Relaxed surfaces of IrMn2 (P4/mmm)

Miller indices refer to the conventional cell with roughly a = 3.8 Å, c = 11.4 Å. A slab's termination, or an adsorbate's site, needn't be the most stable one. Unless it was free, the lattice is the bulk crystal's, which may come from another functional.

A (113) slab with Mn6 beyond the crystal's formula (18 Ir and 42 Mn atoms, net moment 8.7 μB), relaxed in r2SCAN:
60
Lattice="5.4299 0 0 2.715 13.9452 0 0 0 23.2448" pbc="T T F"
Mn 2.66 10.668 6.997
Mn 6.683 13.033 7.044
Mn 5.51 1.362 7.131
Mn 4.135 3.68 7.191
Mn 2.666 6.034 7.195
Mn 4.094 8.324 7.236
Mn 6.696 8.399 7.19
Ir 5.383 10.767 7.217
Mn 4.048 13.008 7.205
Mn 1.421 3.747 7.263
Ir 2.774 1.417 7.374
Ir 5.384 6.012 7.399
Ir 2.727 9.193 9.305
Mn 6.765 11.459 9.328
Mn 1.341 2.148 9.421
Ir 5.44 9.169 9.383
Mn 4.072 11.422 9.355
Ir 2.688 13.798 9.366
Mn 5.431 13.78 9.427
Mn 4.089 2.239 9.457
Ir 2.708 4.519 9.458
Mn 5.416 4.538 9.503
Mn 1.364 6.887 9.459
Mn 4.046 6.915 9.492
Mn 6.793 9.849 11.512
Mn 4.066 9.875 11.542
Mn 4.071 0.595 11.592
Ir 2.71 7.602 11.626
Ir 5.425 7.601 11.624
Mn 2.712 12.227 11.574
Ir 5.438 12.237 11.6
Mn 1.359 0.66 11.653
Mn 2.706 2.981 11.671
Ir 5.415 2.963 11.651
Mn 4.053 5.323 11.713
Mn 1.354 5.361 11.723
Mn 5.428 10.666 13.743
Mn 5.448 1.423 13.812
Mn 4.039 8.288 13.759
Mn 6.785 8.318 13.785
Ir 2.715 10.685 13.787
Mn 4.111 12.965 13.786
Mn 6.794 13.058 13.833
Ir 2.717 1.409 13.878
Mn 1.314 3.751 13.858
Mn 4.04 3.775 13.95
Ir 2.665 6.006 13.943
Ir 5.393 6.028 13.857
Ir 5.384 9.192 15.849
Ir 2.819 13.8 15.873
Ir 5.467 4.439 16.026
Mn 4.054 6.852 16.004
Mn 6.877 11.461 15.989
Mn 4.188 2.143 16.08
Mn 1.405 2.233 16.107
Mn 6.648 6.843 16.063
Mn 2.674 9.167 16.054
Mn 4.154 11.519 16.053
Mn 5.53 13.834 16.115
Mn 2.769 4.546 16.272

A (113) slab (20 Ir and 40 Mn atoms), relaxed in r2SCAN:
60
Lattice="5.4299 0 0 2.715 13.9452 0 0 0 23.2448" pbc="T T F"
Mn 5.521 1.378 7.144
Mn 6.768 12.997 7.058
Mn 4.137 3.711 7.193
Mn 2.669 6.088 7.196
Mn 4.044 8.466 7.213
Mn 6.711 8.498 7.169
Ir 2.704 10.784 7.223
Ir 5.419 10.798 7.234
Mn 4.076 13.011 7.177
Mn 1.427 3.781 7.259
Ir 2.791 1.422 7.363
Ir 5.381 6.066 7.39
Mn 4.056 11.418 9.332
Mn 6.779 11.466 9.339
Mn 1.353 2.167 9.416
Ir 2.718 4.536 9.449
Ir 2.697 9.175 9.388
Ir 5.425 9.173 9.405
Ir 2.703 13.827 9.386
Mn 5.439 13.789 9.413
Mn 4.1 2.252 9.458
Mn 5.425 4.556 9.487
Mn 1.364 6.9 9.456
Mn 4.052 6.936 9.479
Mn 6.786 9.847 11.538
Mn 4.071 0.596 11.596
Mn 1.356 0.663 11.648
Ir 2.717 7.602 11.622
Ir 5.427 7.602 11.623
Mn 4.065 9.876 11.557
Mn 2.712 12.225 11.578
Ir 5.426 12.23 11.587
Mn 2.711 2.981 11.667
Ir 5.426 2.974 11.658
Mn 4.065 5.329 11.688
Mn 1.356 5.358 11.708
Mn 5.439 1.416 13.832
Ir 5.425 6.032 13.841
Mn 4.052 8.27 13.766
Mn 6.794 8.305 13.789
Mn 5.425 10.649 13.758
Ir 2.718 10.67 13.796
Mn 4.1 12.953 13.787
Mn 6.783 13.038 13.828
Ir 2.703 1.378 13.858
Mn 1.349 3.739 13.906
Mn 4.057 3.787 13.913
Ir 2.697 6.03 13.857
Ir 5.38 9.137 15.855
Ir 2.791 13.782 15.882
Ir 2.704 4.42 16.022
Ir 5.419 4.407 16.011
Mn 4.044 6.739 16.033
Mn 2.667 9.117 16.048
Mn 6.857 11.424 15.987
Mn 4.077 2.193 16.068
Mn 6.712 6.706 16.076
Mn 4.137 11.493 16.053
Mn 5.52 13.826 16.1
Mn 1.338 2.207 16.188

A (113) slab with Ir3 beyond the crystal's formula (22 Ir and 38 Mn atoms), relaxed in r2SCAN:
60
Lattice="5.4299 0 0 2.715 13.9452 0 0 0 27.5292" pbc="T T F"
Mn 4.029 11.423 9.2
Mn 1.298 2.253 9.341
Mn 4.038 6.845 9.301
Mn 6.752 6.85 9.302
Ir 2.686 9.187 9.346
Ir 5.393 9.191 9.348
Mn 6.774 11.435 9.305
Mn 5.481 13.808 9.29
Mn 4.091 2.304 9.402
Ir 2.665 4.518 9.547
Ir 5.391 4.564 9.544
Ir 2.758 13.815 9.508
Mn 6.748 9.839 11.442
Ir 2.678 7.592 11.527
Ir 5.384 7.608 11.521
Mn 4.032 9.887 11.456
Mn 2.694 12.222 11.544
Ir 5.388 12.259 11.505
Mn 4.044 0.602 11.571
Mn 1.352 0.68 11.611
Mn 1.283 5.346 11.594
Mn 4.032 5.298 11.614
Ir 5.351 2.92 11.695
Mn 2.644 2.971 11.657
Mn 4.029 8.268 13.64
Mn 6.745 8.293 13.67
Ir 2.675 10.645 13.697
Mn 5.393 10.653 13.675
Mn 4.046 12.95 13.735
Ir 2.675 1.389 13.824
Mn 5.394 1.382 13.847
Ir 2.67 6.017 13.761
Ir 5.392 6.017 13.761
Mn 6.761 13.03 13.786
Mn 1.315 3.742 13.851
Mn 4.029 3.767 13.882
Ir 5.35 9.115 15.827
Mn 4.032 6.736 15.908
Mn 6.713 6.689 15.928
Mn 2.644 9.064 15.865
Mn 6.782 11.355 15.911
Ir 2.678 4.443 15.994
Ir 5.384 4.427 16.001
Mn 4.044 11.433 15.95
Ir 2.673 13.721 16.017
Mn 5.409 13.758 15.978
Mn 4.032 2.148 16.066
Mn 1.318 2.196 16.079
Ir 2.664 7.516 17.974
Ir 5.39 7.47 17.977
Ir 5.472 12.165 18.013
Mn 4.091 9.731 18.12
Mn 1.344 0.599 18.216
Ir 2.686 2.847 18.176
Ir 5.393 2.843 18.174
Mn 1.322 5.185 18.22
Mn 4.038 5.189 18.22
Mn 6.728 9.781 18.181
Mn 2.766 12.172 18.232
Mn 4.029 0.612 18.321

A (113) slab with Mn12 beyond the crystal's formula (16 Ir and 44 Mn atoms, net moment 16.4 μB), relaxed in r2SCAN:
60
Lattice="5.4299 0 0 2.715 13.9452 0 0 0 23.2448" pbc="T T F"
Mn 2.657 10.668 7.03
Mn 5.432 10.674 7.037
Mn 5.535 1.348 7.13
Mn 6.748 13.043 7.095
Mn 4.146 3.652 7.205
Mn 2.666 5.982 7.191
Mn 6.702 8.331 7.191
Mn 4.085 13.008 7.224
Mn 1.428 3.722 7.268
Mn 4.03 8.227 7.253
Ir 2.775 1.399 7.359
Ir 5.39 5.983 7.417
Ir 2.714 9.204 9.288
Ir 5.414 9.192 9.319
Mn 1.352 2.137 9.421
Mn 4.067 11.43 9.363
Mn 6.771 11.457 9.353
Ir 2.693 13.779 9.379
Mn 5.432 13.763 9.408
Mn 4.1 2.222 9.454
Ir 2.715 4.513 9.462
Mn 5.422 4.525 9.518
Mn 1.367 6.883 9.466
Mn 4.043 6.907 9.503
Mn 6.786 9.846 11.493
Mn 4.06 9.871 11.532
Mn 4.063 0.591 11.588
Mn 1.352 0.655 11.639
Ir 2.708 7.601 11.624
Ir 5.424 7.6 11.625
Mn 2.707 12.223 11.59
Ir 5.43 12.241 11.588
Mn 2.708 2.981 11.662
Ir 5.414 2.96 11.656
Mn 4.061 5.323 11.729
Mn 1.353 5.365 11.736
Mn 5.422 10.675 13.724
Mn 5.439 1.426 13.797
Mn 1.328 3.746 13.847
Mn 4.041 8.286 13.76
Mn 6.795 8.33 13.774
Ir 2.713 10.693 13.792
Mn 4.11 12.976 13.781
Mn 6.788 13.063 13.833
Ir 2.706 1.42 13.86
Ir 5.424 6.006 13.929
Mn 4.052 3.774 13.957
Ir 2.684 5.994 13.951
Ir 5.397 9.23 15.83
Ir 2.811 13.828 15.87
Mn 4.119 2.12 16.04
Mn 4.048 6.909 16.025
Mn 6.711 6.931 16.041
Mn 4.159 11.548 16.037
Mn 6.878 11.484 15.988
Mn 1.358 2.244 16.051
Mn 2.704 9.213 16.062
Mn 5.513 13.843 16.12
Mn 2.706 4.589 16.246
Mn 5.41 4.573 16.233

A (113) slab with Mn18 beyond the crystal's formula (14 Ir and 46 Mn atoms, net moment 24.2 μB), relaxed in r2SCAN:
60
Lattice="5.4299 0 0 2.715 13.9452 0 0 0 23.2448" pbc="T T F"
Mn 2.67 10.686 7.037
Mn 5.395 10.663 7.033
Mn 5.535 1.345 7.131
Mn 6.741 13.05 7.089
Mn 4.149 3.61 7.2
Mn 1.496 3.655 7.224
Mn 5.357 5.999 7.163
Mn 3.969 8.335 7.249
Mn 6.704 8.4 7.234
Mn 4.075 13.003 7.22
Mn 2.635 5.985 7.272
Ir 2.779 1.38 7.372
Ir 2.706 9.205 9.324
Ir 5.408 9.181 9.33
Mn 6.762 11.455 9.343
Mn 1.363 2.14 9.424
Mn 4.062 11.431 9.375
Ir 2.691 13.783 9.37
Mn 5.425 13.755 9.415
Mn 4.11 2.225 9.458
Ir 2.75 4.524 9.45
Mn 5.489 4.543 9.461
Mn 1.377 6.906 9.479
Mn 4.068 6.929 9.491
Mn 6.783 9.846 11.522
Mn 4.053 0.592 11.585
Mn 1.341 0.657 11.63
Ir 5.415 2.971 11.636
Ir 2.711 7.6 11.629
Ir 5.429 7.599 11.633
Mn 4.064 9.87 11.554
Mn 2.703 12.221 11.587
Ir 5.429 12.235 11.595
Mn 2.707 2.981 11.663
Mn 4.078 5.323 11.7
Mn 1.361 5.363 11.715
Mn 5.439 10.68 13.747
Mn 5.433 1.432 13.784
Mn 1.333 3.745 13.834
Mn 4.044 8.278 13.776
Mn 6.774 8.324 13.804
Ir 2.718 10.679 13.802
Mn 4.106 12.986 13.764
Mn 6.788 13.058 13.823
Ir 2.705 1.418 13.856
Mn 4.059 3.769 13.94
Ir 2.701 5.993 13.928
Ir 5.434 6.014 13.927
Ir 2.79 13.835 15.854
Mn 4.111 2.115 16.033
Mn 1.351 2.241 16.041
Mn 1.36 6.835 16.021
Mn 4.064 6.863 16.011
Mn 2.744 9.229 16.039
Mn 6.861 11.506 15.987
Mn 4.098 11.58 16.004
Mn 5.498 13.842 16.119
Mn 2.724 4.541 16.232
Mn 5.419 4.56 16.214
Mn 5.385 9.204 16.167
